Relaxed structures: I41md NbP(001) on Fm-3m LaS(100)

8 cells of NbP(001) on 5 of LaS(100), with [110] along [01-3]; the film is strained by −1.7% and −1.7% in the plane and +1.6% along its normal. The learned potential PET-MAD placed the film on the substrate, for up to three pairs of terminations. DFT then relaxed up to 6 Å on each side of the interface, with the rest of the substrate held and the rest of the film rigid, and the same atoms of each slab alone.

The interface (20 La, 40 Nb, 40 P and 20 S atoms), relaxed in r2SCAN+rVV10:
120
Lattice="4.1477 8.2953 0 -8.2953 4.1477 0 0 0 38.4" pbc="T T F"
S -0.001 0.006 7.308
S -4.149 4.153 7.308
S -0.001 4.153 7.308
S -4.149 8.301 7.308
S -0.001 8.301 7.308
La -2.076 2.08 7.555
La -6.224 6.227 7.555
La -2.076 6.227 7.555
La 2.072 6.227 7.555
La -2.076 10.375 7.555
La 0 0.004 10.352
S -2.076 2.078 10.361
La -4.148 4.152 10.352
La 0 4.152 10.352
S -6.223 6.226 10.361
S -2.076 6.226 10.361
S 2.072 6.226 10.361
La -4.148 8.3 10.352
La 0 8.3 10.352
S -2.076 10.374 10.361
S -4.14 4.125 13.248
S -0.007 4.175 13.249
La -6.221 6.224 13.226
S -4.124 8.307 13.238
S 4.125 8.289 13.237
La -2.07 2.079 13.312
La -2.078 6.222 13.311
La 2.082 6.222 13.322
La -2.082 10.374 13.322
S 0 8.298 13.372
S -6.218 6.224 16.016
La -8.147 4.203 16.125
La -4.292 8.247 16.128
La 0.053 4.033 16.16
La -4.196 4.263 16.158
S -2.034 2.115 16.381
S -2.11 6.179 16.389
S 2.139 6.215 16.389
La 0.001 8.298 16.406
S -2.137 10.381 16.393
Nb -6.217 6.227 18.511
Nb -2.07 4.156 18.645
Nb -4.143 10.375 18.585
Nb -1.135 1.122 18.709
Nb -5.281 3.017 18.718
Nb 1.142 5.291 18.718
Nb -3.003 7.186 18.712
Nb 0.005 8.302 18.957
P 0.067 3.183 19.479
P -7.328 4.196 19.479
P -4.207 5.125 19.481
P -5.107 8.26 19.479
P -3.162 2.149 19.63
P -0.975 6.161 19.631
P 2.176 7.323 19.638
P -2.167 9.28 19.639
Nb 0.508 1.569 21.44
Nb -4.645 6.74 21.441
Nb -3.637 3.659 21.497
Nb -0.501 4.649 21.497
Nb 2.612 5.691 21.487
Nb -1.544 7.773 21.532
Nb 1.554 8.831 21.531
Nb -2.602 10.914 21.487
P -1.548 2.601 22.476
P 1.581 3.608 22.456
P -5.718 4.701 22.456
P -2.59 5.707 22.477
P 0.543 6.724 22.487
P 3.638 7.788 22.477
P -3.628 8.816 22.477
P -0.533 9.88 22.487
Nb -3.105 2.08 24.39
Nb 0.005 3.117 24.39
Nb -7.253 4.154 24.39
Nb -4.142 5.191 24.39
Nb -1.032 6.228 24.39
Nb 2.079 7.265 24.39
Nb -5.179 8.302 24.39
Nb -2.069 9.338 24.39
P -1.031 1.044 25.365
P -5.178 3.118 25.365
P -2.068 4.155 25.365
P 1.043 5.192 25.365
P -6.215 6.229 25.365
P -3.105 7.266 25.365
P 0.006 8.303 25.365
P -4.142 10.377 25.365
Nb -1.546 2.599 27.266
Nb 1.565 3.636 27.266
Nb -5.693 4.673 27.266
Nb -2.583 5.71 27.266
Nb 0.528 6.747 27.266
Nb 3.639 7.783 27.266
Nb -3.62 8.82 27.266
Nb -0.509 9.857 27.266
P 0.528 1.56 28.259
P -3.62 3.634 28.259
P -0.509 4.671 28.259
P 2.602 5.708 28.259
P -4.657 6.745 28.259
P -1.546 7.782 28.259
P 1.565 8.819 28.259
P -2.583 10.893 28.259
Nb -1.023 1.042 30.202
Nb -5.171 3.116 30.202
Nb -2.06 4.153 30.202
Nb 1.05 5.19 30.202
Nb -6.208 6.227 30.202
Nb -3.097 7.264 30.202
Nb 0.014 8.301 30.202
Nb -4.134 10.375 30.202
P -3.1 2.079 31.13
P 0.011 3.116 31.13
P -7.247 4.153 31.13
P -4.136 5.19 31.13
P -1.026 6.227 31.13
P 2.085 7.264 31.13
P -5.173 8.301 31.13
P -2.063 9.338 31.13

The strained slab of I41md NbP(001) alone (40 Nb and 40 P atoms), relaxed in r2SCAN+rVV10:
80
Lattice="4.1477 8.2953 0 -8.2953 4.1477 0 0 0 25.6" pbc="T T F"
Nb -1.027 1.044 6.568
Nb -5.175 3.118 6.567
Nb -2.064 4.155 6.567
Nb 1.046 5.192 6.568
Nb -6.212 6.229 6.568
Nb -3.101 7.266 6.568
Nb 0.01 8.303 6.567
Nb -4.138 10.377 6.568
P -3.101 2.082 7.431
P 0.01 3.118 7.431
P -7.249 4.155 7.431
P -4.138 5.192 7.431
P -1.027 6.229 7.431
P 2.083 7.266 7.431
P -5.175 8.303 7.431
P -2.064 9.34 7.431
Nb 0.528 1.563 9.342
Nb -3.619 3.637 9.342
Nb -0.508 4.674 9.342
Nb 2.602 5.711 9.342
Nb -4.656 6.748 9.342
Nb -1.545 7.785 9.342
Nb 1.565 8.822 9.342
Nb -2.582 10.895 9.342
P -1.545 2.6 10.328
P 1.565 3.637 10.328
P -5.693 4.674 10.328
P -2.582 5.711 10.328
P 0.528 6.748 10.328
P 3.639 7.785 10.328
P -3.619 8.822 10.328
P -0.508 9.858 10.328
Nb -3.101 2.081 12.235
Nb 0.01 3.118 12.235
Nb -7.248 4.155 12.235
Nb -4.138 5.192 12.235
Nb -1.027 6.229 12.235
Nb 2.084 7.266 12.235
Nb -5.174 8.303 12.235
Nb -2.064 9.34 12.235
P -1.026 1.046 13.209
P -5.174 3.119 13.209
P -2.063 4.156 13.209
P 1.048 5.193 13.209
P -6.21 6.23 13.209
P -3.1 7.267 13.209
P 0.011 8.304 13.209
P -4.137 10.378 13.209
Nb -1.541 2.6 15.111
Nb 1.57 3.637 15.111
Nb -5.689 4.674 15.111
Nb -2.578 5.711 15.111
Nb 0.533 6.748 15.111
Nb 3.644 7.785 15.111
Nb -3.615 8.822 15.111
Nb -0.504 9.858 15.111
P 0.533 1.562 16.104
P -3.615 3.635 16.104
P -0.504 4.672 16.104
P 2.607 5.709 16.104
P -4.652 6.746 16.104
P -1.541 7.783 16.104
P 1.57 8.82 16.104
P -2.578 10.894 16.104
Nb -1.018 1.044 18.047
Nb -5.166 3.118 18.047
Nb -2.055 4.154 18.047
Nb 1.055 5.191 18.047
Nb -6.203 6.228 18.047
Nb -3.092 7.265 18.047
Nb 0.018 8.302 18.047
Nb -4.129 10.376 18.047
P -3.095 2.081 18.974
P 0.016 3.118 18.974
P -7.242 4.154 18.974
P -4.132 5.191 18.974
P -1.021 6.228 18.974
P 2.09 7.265 18.974
P -5.169 8.302 18.974
P -2.058 9.339 18.974
